Relaxed structures from a DFT study of In on Ga's site at the threading screw (c-type) dislocation in GaN (P63mc)

They can include metastable forms and reference structures, such as a clean host or a free molecule. Learned potentials proposed many of the starting structures, and made any amorphous part.

The defect in the dipole's cell (Ga335InN336, charge +2, net moment 2 μB), relaxed in r2SCAN:
672
Lattice="17.5781 -19.2567 2.5678 20.6375 19.2567 -2.5087 0 0 10.3674" pbc="T T T"
N 15.38 13.298 -1.384
N 16.967 10.534 -1.338
N 23.313 10.562 -1.307
N 24.895 13.33 -1.293
N 20.141 10.55 -1.245
N 18.549 13.31 -1.187
N 21.722 13.323 -1.161
N 23.292 16.093 -0.988
Ga 13.753 8.7 -0.915
Ga 26.517 8.735 -0.891
N 20.117 16.083 -0.945
Ga 15.349 11.448 -0.796
Ga 15.351 5.954 -0.659
Ga 24.918 5.992 -0.682
Ga 16.945 8.702 -0.684
Ga 23.328 8.728 -0.671
Ga 24.923 11.477 -0.735
Ga 20.137 8.716 -0.601
Ga 18.539 11.455 -0.618
Ga 21.731 11.468 -0.599
Ga 16.939 14.201 -0.569
Ga 18.544 5.964 -0.513
Ga 21.732 5.978 -0.518
Ga 20.129 14.21 -0.458
Ga 23.32 14.22 -0.509
Ga 23.322 3.245 -0.353
Ga 16.959 3.215 -0.332
Ga 20.144 3.225 -0.285
N 4.25 3.239 -0.242
Ga 18.522 16.954 -0.236
Ga 21.704 16.963 -0.221
Ga 12.197 0.484 0.022
Ga 15.384 0.471 -0.015
Ga 18.566 0.471 -0.004
Ga 21.737 0.483 0.004
Ga 24.88 0.519 -0.027
N 32.81 3.213 0.032
N 7.493 3.226 0.073
N 9.242 0.417 0.221
Ga 2.63 2.288 0.238
Ga 23.379 -2.267 0.377
Ga 5.819 2.288 0.37
Ga 34.463 2.264 0.395
N 28.261 -3.166 0.497
Ga 13.822 -2.282 0.467
N 9.053 5.947 0.51
N 31.233 5.97 0.48
Ga 26.568 -2.251 0.626
Ga 31.251 2.262 0.695
N 29.589 3.224 0.657
N 10.619 8.702 0.699
N 29.657 8.731 0.734
Ga 24.978 -5.02 0.784
N 8.943 -3.145 0.776
N 10.735 3.213 0.834
N 7.428 -5.924 0.915
Ga 12.242 -5.027 0.895
Ga 10.631 -2.266 0.933
Ga 9.041 2.395 0.89
Ga 7.391 5.036 0.882
Ga 32.876 5.029 0.86
N 28.064 5.969 0.93
N 12.222 5.945 0.975
N 13.793 8.696 1.04
Ga 10.651 -7.77 1.136
Ga 26.566 -7.785 1.083
N 26.485 8.732 1.064
Ga 28.151 -5.009 1.195
N 31.382 -3.173 1.171
Ga 8.985 7.781 1.154
N 15.391 11.438 1.157
N 24.899 11.496 1.22
N 5.813 -3.165 1.319
N 26.503 3.167 1.33
Ga 29.714 5.04 1.319
N 15.373 5.92 1.297
N 24.905 5.952 1.272
N 16.965 8.685 1.269
N 23.315 8.719 1.282
N 18.556 11.458 1.334
Ga 9.061 -4.993 1.358
N 13.799 3.137 1.439
Ga 10.584 5.036 1.403
N 18.553 5.932 1.441
N 21.731 5.945 1.436
N 20.14 8.703 1.352
N 21.727 11.478 1.354
N 16.981 14.213 1.384
N 23.31 14.252 1.445
Ga 7.476 -7.771 1.494
Ga 29.739 -7.795 1.451
N 34.524 -3.175 1.523
Ga 12.165 7.79 1.54
Ga 28.113 7.81 1.543
N 20.14 14.235 1.495
Ga 29.747 -2.23 1.588
N 16.972 3.165 1.624
N 23.334 3.18 1.603
Ga 13.758 10.533 1.65
Ga 31.33 -5.049 1.699
N 7.165 -0.378 1.682
N 28.298 0.351 1.689
N 20.153 3.177 1.67
Ga 26.521 10.566 1.713
N 18.551 16.992 1.718
N 21.717 17.002 1.732
Ga 5.873 -5.035 1.784
N 4.168 -0.392 1.817
Ga 28.14 2.309 1.841
Ga 26.53 5.059 1.81
Ga 15.349 7.783 1.839
Ga 24.93 7.811 1.843
Ga 15.373 13.249 1.846
Ga 7.392 -2.262 1.897
N 1.027 -0.41 1.858
N 32.885 -0.384 1.904
N 36.073 -0.413 1.922
N 15.405 0.395 1.94
N 24.976 0.409 1.933
Ga 13.755 5.032 1.869
Ga 16.953 10.523 1.893
Ga 23.333 10.557 1.923
Ga 24.926 13.314 1.935
N 12.234 0.291 1.97
N 18.584 0.418 1.951
N 21.772 0.424 1.96
Ga 18.546 7.789 1.993
Ga 21.739 7.803 1.996
Ga 20.143 10.542 1.986
Ga 18.549 13.277 2.042
N 29.545 -0.292 2.071
Ga 12.23 2.228 2.059
Ga 16.952 5.042 2.093
Ga 23.336 5.059 2.076
Ga 21.735 13.298 2.068
Ga 4.245 -2.283 2.193
Ga 32.916 -2.311 2.168
N 2.622 2.35 2.194
Ga 20.145 5.05 2.156
Ga 23.322 16.052 2.239
N 15.396 -16.031 2.309
N 18.611 -16.024 2.255
N 17.013 -2.336 2.267
N 20.206 -2.327 2.252
N 23.41 -2.326 2.335
Ga 8.801 0.345 2.316
Ga 15.384 2.289 2.312
Ga 24.936 2.313 2.27
N 5.807 2.372 2.32
Ga 20.133 16.037 2.283
N 13.832 -2.361 2.418
Ga 18.564 2.3 2.389
Ga 21.749 2.308 2.386
N 34.445 2.347 2.352
N 17.003 -13.29 2.504
N 20.215 -13.286 2.513
N 18.612 -5.071 2.476
N 21.811 -5.065 2.528
N 18.61 -10.55 2.604
N 17.011 -7.812 2.624
N 20.213 -7.808 2.612
N 15.417 -5.079 2.573
N 26.644 -2.349 2.597
Ga 2.602 0.461 2.595
Ga 5.715 0.469 2.601
N 13.795 -13.289 2.661
N 23.428 -13.292 2.695
N 15.406 -10.551 2.682
N 21.817 -10.548 2.683
N 25.008 -5.054 2.738
Ga 13.845 -0.463 2.74
Ga 17.003 -0.454 2.69
Ga 20.177 -0.447 2.692
Ga 23.359 -0.438 2.718
Ga 26.547 -0.445 2.743
Ga 34.502 0.447 2.689
Ga 31.376 0.525 2.734
Ga 37.662 0.453 2.67
N 31.231 2.403 2.681
Ga 17.017 -16.974 2.806
N 13.813 -7.815 2.788
N 23.414 -7.803 2.754
N 12.231 -5.092 2.847
N 7.424 5.054 2.836
N 32.848 5.08 2.815
N 25.017 -10.553 2.918
N 12.202 -10.536 2.909
N 10.682 -2.423 2.889
N 8.964 2.26 2.855
N 26.601 -7.801 3.038
Ga 18.613 -3.203 2.969
Ga 21.796 -3.194 3.007
Ga 4.2 3.212 2.984
Ga 15.421 -14.227 3.131
Ga 18.609 -14.221 3.063
N 10.61 -7.772 3.092
Ga 15.444 -3.212 3.054
Ga 10.718 -0.541 3.09
N 9.031 7.765 3.112
Ga 21.793 -14.219 3.152
Ga 17.018 -11.471 3.237
Ga 20.202 -11.465 3.24
Ga 17.028 -5.962 3.195
Ga 20.206 -5.954 3.176
N 28.2 -5.068 3.152
Ga 24.989 -3.175 3.186
Ga 32.883 3.204 3.232
Ga 15.433 -8.719 3.337
Ga 18.614 -8.713 3.252
Ga 21.796 -8.709 3.321
Ga 23.386 -5.946 3.308
N 9.01 -4.996 3.317
Ga 12.308 -3.247 3.35
Ga 7.374 3.179 3.283
N 29.633 5.031 3.28
Ga 13.832 -11.465 3.389
Ga 23.384 -11.467 3.404
N 29.785 -7.802 3.407
Ga 13.855 -5.976 3.373
N 10.627 4.974 3.362
Ga 24.972 -8.713 3.539
N 7.433 -7.756 3.451
N 29.922 -2.485 3.519
N 12.204 7.754 3.497
N 28.068 7.797 3.499
Ga 12.242 -8.704 3.566
Ga 26.552 -5.958 3.608
N 31.414 -5.091 3.648
N 13.789 10.527 3.605
Ga 10.653 -11.461 3.682
Ga 10.657 -5.939 3.718
N 5.845 -4.984 3.742
Ga 28.183 -3.248 3.721
Ga 8.977 5.93 3.734
Ga 31.292 5.949 3.707
N 26.488 10.565 3.668
N 27.954 2.241 3.789
N 13.796 4.988 3.825
N 26.463 5.038 3.764
N 15.377 7.764 3.794
N 24.897 7.801 3.797
N 16.966 10.534 3.846
N 15.375 13.3 3.799
Ga 9.064 -8.695 3.897
Ga 28.149 -8.716 3.873
N 7.431 -2.182 3.855
Ga 29.629 3.208 3.878
N 18.554 7.779 3.946
N 21.727 7.792 3.948
Ga 10.572 8.699 3.926
N 20.143 10.547 3.938
N 23.315 10.561 3.877
N 24.897 13.328 3.891
Ga 29.748 -5.977 4.042
Ga 9.077 -3.181 3.974
N 12.239 2.18 4.004
Ga 10.567 3.149 4.006
N 16.967 5.012 4.047
N 23.305 5.037 4.028
Ga 29.702 8.721 3.961
N 18.554 13.3 3.996
N 21.725 13.321 4.022
Ga 7.476 -5.937 4.144
N 32.994 -2.298 4.11
N 4.258 -2.235 4.149
N 20.139 5.026 4.108
Ga 29.737 -0.71 4.181
N 24.868 2.279 4.22
Ga 12.158 5.938 4.203
Ga 28.103 5.977 4.156
N 20.124 16.078 4.238
N 23.296 16.091 4.196
N 15.382 2.248 4.265
N 18.556 2.264 4.342
N 21.724 2.273 4.338
Ga 13.752 8.698 4.269
Ga 26.519 8.73 4.292
Ga 31.391 -3.316 4.421
Ga 15.346 11.448 4.387
Ga 24.924 11.475 4.449
Ga 5.89 -3.188 4.542
N 2.656 0.501 4.548
N 5.871 0.523 4.538
Ga 15.348 5.953 4.523
Ga 24.918 5.989 4.5
Ga 16.943 8.702 4.499
Ga 23.328 8.727 4.512
N 16.973 -0.491 4.644
N 20.151 -0.484 4.646
N 34.521 0.492 4.633
N 37.686 0.493 4.623
Ga 26.493 3.255 4.556
Ga 20.137 8.714 4.583
Ga 18.541 11.45 4.566
Ga 21.732 11.467 4.585
Ga 16.945 14.183 4.619
N 13.775 -0.507 4.698
N 23.303 -0.482 4.669
N 26.385 -0.484 4.694
N 31.32 0.368 4.706
Ga 13.752 3.208 4.657
Ga 18.542 5.964 4.67
Ga 21.731 5.978 4.665
Ga 20.131 14.206 4.725
Ga 23.321 14.218 4.675
N 17.007 -16.916 4.763
Ga 34.54 -3.252 4.751
Ga 23.316 3.245 4.829
N 18.596 -3.228 4.923
Ga 7.511 -0.439 4.911
Ga 27.983 0.512 4.903
N 4.258 3.235 4.942
Ga 16.955 3.216 4.851
Ga 20.14 3.226 4.898
Ga 18.527 16.946 4.945
N 18.607 -14.175 5.017
N 15.392 -3.232 5.011
N 21.799 -3.225 4.963
Ga 4.26 -0.457 5.047
Ga 21.708 16.961 4.962
N 15.407 -14.18 5.086
N 21.804 -14.17 5.106
N 17.004 -5.967 5.149
N 20.21 -5.966 5.13
N 25.006 -3.222 5.146
Ga 1.066 -0.463 5.086
Ga 32.947 -0.537 5.051
N 10.498 -0.429 5.078
N 17.007 -11.443 5.19
N 20.21 -11.44 5.193
N 18.61 -8.704 5.205
Ga 36.104 -0.476 5.15
Ga 12.212 0.477 5.183
Ga 15.387 0.47 5.164
Ga 18.564 0.471 5.179
Ga 21.727 0.483 5.186
Ga 24.859 0.515 5.16
N 32.832 3.241 5.199
N 13.805 -11.441 5.343
N 15.405 -8.705 5.291
N 21.815 -8.706 5.275
N 13.797 -5.965 5.33
N 23.416 -5.966 5.264
N 12.178 -3.217 5.312
N 7.501 3.225 5.257
N 23.412 -11.453 5.359
Ga 2.636 2.287 5.422
Ga 15.422 -16.057 5.539
Ga 18.603 -16.049 5.483
N 12.199 -8.702 5.522
N 25.014 -8.721 5.495
Ga 17.007 -2.284 5.497
Ga 20.189 -2.28 5.48
N 9.306 0.322 5.462
N 10.608 -11.463 5.64
N 26.611 -5.965 5.567
Ga 23.369 -2.267 5.559
Ga 5.83 2.282 5.551
Ga 34.471 2.258 5.577
Ga 17.015 -13.3 5.734
Ga 20.195 -13.295 5.742
N 10.592 -5.937 5.678
Ga 18.609 -5.036 5.707
N 28.219 -3.195 5.678
Ga 13.831 -2.284 5.651
N 9.052 5.95 5.694
N 31.23 5.967 5.667
Ga 18.609 -10.544 5.835
N 28.196 -8.729 5.83
Ga 20.204 -7.789 5.843
Ga 15.427 -5.04 5.804
Ga 21.793 -5.032 5.757
Ga 26.54 -2.252 5.799
N 29.549 3.225 5.831
Ga 13.837 -13.297 5.883
Ga 23.376 -13.302 5.923
Ga 15.427 -10.545 5.912
Ga 21.793 -10.544 5.913
N 9.02 -8.699 5.854
Ga 17.02 -7.791 5.855
Ga 31.267 2.392 5.877
N 10.619 8.704 5.883
N 29.655 8.734 5.917
Ga 13.835 -7.793 6.019
Ga 23.387 -7.789 5.983
N 29.785 -5.958 5.999
Ga 24.97 -5.025 5.967
N 8.957 -3.151 5.956
N 10.732 3.216 6.005
Ga 24.976 -10.555 6.146
Ga 12.24 -10.544 6.136
N 7.431 -5.925 6.101
Ga 12.248 -5.034 6.079
Ga 10.652 -2.271 6.087
Ga 9.049 2.397 6.066
Ga 7.394 5.036 6.066
Ga 32.889 5.051 6.051
N 28.055 5.975 6.11
N 12.221 5.946 6.159
N 13.792 8.698 6.224
N 26.483 8.737 6.247
Ga 10.651 -7.774 6.319
Ga 26.562 -7.792 6.266
Ga 8.984 7.783 6.338
N 15.39 11.441 6.34
Ga 28.136 -5.025 6.376
N 31.348 -3.16 6.358
N 24.899 11.5 6.404
Ga 9.066 -4.994 6.54
N 5.817 -3.165 6.502
N 26.479 3.183 6.516
Ga 29.7 5.05 6.506
N 15.373 5.923 6.48
N 24.898 5.96 6.455
N 16.965 8.688 6.453
N 20.138 8.707 6.536
N 23.312 8.723 6.466
N 18.553 11.463 6.519
N 21.725 11.481 6.538
Ga 29.737 -7.798 6.634
N 13.799 3.144 6.617
Ga 10.582 5.038 6.58
N 18.551 5.934 6.624
N 21.727 5.949 6.619
N 16.973 14.224 6.573
N 23.308 14.253 6.629
Ga 7.477 -7.773 6.678
N 34.539 -3.207 6.707
Ga 29.662 -2.252 6.736
Ga 12.164 7.791 6.723
Ga 28.11 7.815 6.727
N 20.137 14.237 6.679
N 16.969 3.167 6.807
N 23.322 3.188 6.786
Ga 13.757 10.535 6.834
Ga 31.32 -5.047 6.877
N 7.177 -0.379 6.872
N 28.114 0.369 6.899
N 20.148 3.18 6.854
Ga 26.52 10.57 6.896
N 18.543 16.994 6.899
N 21.711 17.002 6.916
Ga 5.875 -5.037 6.968
N 33.039 -0.476 6.993
N 1.039 -0.412 7.04
N 4.174 -0.394 6.996
Ga 28.102 2.316 7.016
Ga 26.521 5.068 6.992
Ga 15.349 7.785 7.022
Ga 24.927 7.816 7.026
Ga 15.37 13.251 7.031
Ga 7.4 -2.275 7.076
N 36.105 -0.419 7.108
N 12.242 0.32 7.147
N 15.403 0.401 7.122
N 18.578 0.419 7.135
N 21.756 0.426 7.144
N 24.931 0.421 7.122
Ga 13.756 5.036 7.052
Ga 16.952 10.526 7.076
Ga 23.332 10.561 7.107
Ga 24.926 13.318 7.119
Ga 12.224 2.254 7.234
Ga 18.545 7.791 7.177
Ga 21.737 7.806 7.179
Ga 20.141 10.545 7.17
Ga 18.544 13.284 7.227
Ga 32.931 -2.35 7.341
N 29.291 -0.347 7.308
Ga 16.952 5.044 7.277
Ga 20.143 5.053 7.339
Ga 23.331 5.065 7.259
Ga 21.732 13.3 7.252
N 18.617 -16.023 7.439
Ga 4.247 -2.285 7.378
N 20.201 -2.326 7.436
N 2.627 2.349 7.378
Ga 23.317 16.054 7.423
N 15.401 -16.027 7.498
N 17.009 -2.334 7.452
N 23.402 -2.324 7.519
Ga 8.781 0.359 7.493
Ga 15.382 2.294 7.495
Ga 24.919 2.321 7.452
N 34.441 2.331 7.54
N 5.815 2.371 7.5
Ga 20.126 16.039 7.467
N 13.828 -2.349 7.604
Ga 18.561 2.301 7.572
Ga 21.742 2.31 7.569
N 17.006 -13.288 7.689
N 20.217 -13.286 7.697
N 18.61 -5.07 7.66
N 21.809 -5.065 7.712
In 31.336 0.466 7.743
N 13.8 -13.28 7.841
N 18.611 -10.549 7.788
N 17.01 -7.81 7.808
N 20.213 -7.808 7.796
N 15.413 -5.075 7.757
N 26.627 -2.334 7.781
Ga 2.607 0.461 7.78
Ga 5.709 0.47 7.785
N 23.43 -13.293 7.881
N 15.407 -10.546 7.866
N 21.818 -10.548 7.868
N 23.413 -7.802 7.938
N 25.007 -5.052 7.923
Ga 13.853 -0.453 7.928
Ga 17 -0.452 7.874
Ga 20.169 -0.446 7.877
Ga 23.339 -0.435 7.901
Ga 26.499 -0.428 7.909
Ga 34.532 0.426 7.879
Ga 37.678 0.451 7.855
N 31.215 2.549 7.867
Ga 17.023 -16.974 7.99
N 13.809 -7.808 7.973
N 12.222 -5.074 8.033
N 8.981 2.226 8.035
N 7.435 5.04 8.019
N 32.864 5.099 8.004
N 25.017 -10.551 8.102
N 12.201 -10.534 8.092
N 10.665 -2.361 8.056
Ga 18.611 -14.22 8.246
N 26.602 -7.797 8.223
Ga 15.44 -3.208 8.239
Ga 18.61 -3.202 8.152
Ga 21.792 -3.194 8.191
Ga 4.205 3.212 8.168
Ga 15.424 -14.223 8.314
Ga 21.795 -14.221 8.336
N 10.608 -7.766 8.276
N 28.2 -5.057 8.337
Ga 10.807 -0.498 8.264
N 9.033 7.764 8.296
Ga 17.019 -11.468 8.42
Ga 20.203 -11.466 8.424
Ga 18.613 -8.712 8.436
Ga 17.025 -5.959 8.379
Ga 20.205 -5.954 8.36
Ga 24.985 -3.173 8.368
Ga 32.9 3.228 8.443
Ga 15.431 -8.714 8.52
Ga 21.796 -8.708 8.505
Ga 23.385 -5.946 8.492
N 9.011 -4.977 8.502
Ga 12.294 -3.227 8.525
Ga 7.377 3.166 8.476
N 10.63 4.973 8.543
N 29.628 5.067 8.462
Ga 13.834 -11.458 8.572
Ga 23.385 -11.467 8.589
N 29.784 -7.799 8.591
N 7.434 -7.749 8.635
Ga 13.849 -5.967 8.557
Ga 12.239 -8.7 8.749
Ga 24.973 -8.711 8.723
N 29.929 -2.463 8.702
N 12.205 7.755 8.68
N 28.066 7.808 8.683
Ga 26.552 -5.954 8.793
N 31.412 -5.086 8.826
N 13.791 10.529 8.789
Ga 10.651 -11.457 8.866
Ga 10.652 -5.932 8.904
N 5.845 -4.976 8.926
Ga 28.175 -3.238 8.906
N 26.466 5.047 8.948
Ga 8.98 5.928 8.92
Ga 31.297 5.963 8.889
N 26.486 10.569 8.851
N 7.426 -2.159 9.037
N 27.988 2.277 8.972
N 13.799 4.99 9.009
N 15.378 7.765 8.978
N 24.897 7.804 8.981
Ga 9.063 -8.691 9.082
Ga 28.149 -8.714 9.057
Ga 29.658 3.255 9.073
N 18.554 7.778 9.13
N 21.727 7.793 9.132
Ga 10.573 8.7 9.11
Ga 29.703 8.726 9.145
Ga 29.748 -5.974 9.227
Ga 9.065 -3.161 9.169
N 12.253 2.189 9.183
Ga 10.607 3.168 9.229
N 16.969 5.012 9.231
N 23.307 5.038 9.212
Ga 7.476 -5.929 9.327
N 32.972 -2.262 9.299
N 4.253 -2.232 9.333
N 20.141 5.025 9.292
Ga 28.103 5.992 9.344
Ga 29.729 -0.731 9.402
N 15.386 2.248 9.449
N 24.881 2.284 9.405
Ga 12.163 5.942 9.388
N 18.56 2.264 9.526
N 21.73 2.273 9.523
Ga 31.396 -3.317 9.605
Ga 5.888 -3.178 9.729
N 2.642 0.501 9.732
N 5.84 0.536 9.716
Ga 26.497 3.272 9.742
N 16.972 -0.489 9.829
N 20.158 -0.483 9.831
N 34.47 0.477 9.835
N 37.667 0.491 9.809
Ga 13.76 3.21 9.846
N 17.011 -16.918 9.947
Ga 34.523 -3.231 9.935
N 13.762 -0.5 9.883
N 23.323 -0.479 9.855
N 26.447 -0.454 9.875
N 31.232 0.411 9.954
N 18.597 -3.226 10.107
N 21.806 -3.222 10.147
Ga 7.476 -0.405 10.115
Ga 27.975 0.621 10.086
N 18.61 -14.175 10.2
N 15.386 -3.227 10.194
Ga 4.247 -0.453 10.235
N 10.428 -0.353 10.222
N 15.409 -14.181 10.269
N 21.808 -14.171 10.289
N 17.004 -5.964 10.333
N 20.212 -5.964 10.314
N 25.025 -3.21 10.33
Ga 1.053 -0.463 10.271
Ga 32.877 -0.505 10.304
Ga 36.082 -0.479 10.335
N 17.009 -11.442 10.374
N 20.213 -11.439 10.377
N 18.611 -8.703 10.389
N 23.422 -5.962 10.449
N 23.417 -11.456 10.543
N 13.81 -11.433 10.526
N 15.406 -8.699 10.474
N 21.818 -8.706 10.459
N 13.793 -5.957 10.513
N 12.156 -3.198 10.487
Ga 15.423 -16.06 10.719
Ga 18.606 -16.049 10.667
N 12.2 -8.696 10.705
N 25.018 -8.718 10.679
Ga 17.005 -2.283 10.681
Ga 20.192 -2.28 10.664
N 10.61 -11.452 10.821
N 26.622 -5.954 10.752
Ga 17.018 -13.301 10.917
Ga 20.198 -13.295 10.926
N 10.588 -5.932 10.862
Ga 18.61 -5.035 10.89
Ga 21.796 -5.031 10.941
Ga 18.611 -10.544 11.018
N 9.02 -8.694 11.037
N 28.198 -8.728 11.014
Ga 17.021 -7.789 11.038
Ga 20.205 -7.789 11.026
Ga 15.426 -5.037 10.988
Ga 13.848 -13.285 11.073
Ga 23.382 -13.308 11.106
Ga 15.43 -10.54 11.096
Ga 21.796 -10.545 11.097
Ga 13.835 -7.788 11.202
Ga 23.39 -7.787 11.167
N 29.793 -5.955 11.183
Ga 24.979 -10.553 11.331
Ga 12.243 -10.538 11.32
